Relaxed structures from a DFT study of gaseous FeH2; name: iron dihydride

They can include metastable forms and fragments. An ion may have rearranged or come apart. Learned potentials proposed many of the starting structures.

The neutral form of FeH2 (1 Fe and 2 H atoms, quintet), relaxed in ωB97X-D3(BJ):
3
pbc="F F F"
Fe 0 0.001 -0.001
H -0.765 0.925 1.141
H 0.765 -0.926 -1.14

The cation of FeH2 (1 Fe and 2 H atoms, charge +1, quartet), relaxed in ωB97X-D3(BJ):
3
pbc="F F F"
Fe -0.717 0.399 -0.897
H 0.165 0.027 0.704
H 0.552 -0.426 0.193

The anion of FeH2 (1 Fe and 2 H atoms, charge -1, quartet), relaxed in ωB97X-D3(BJ):
3
pbc="F F F"
Fe -0.001 0.001 -0.001
H -0.773 0.923 1.172
H 0.773 -0.924 -1.171
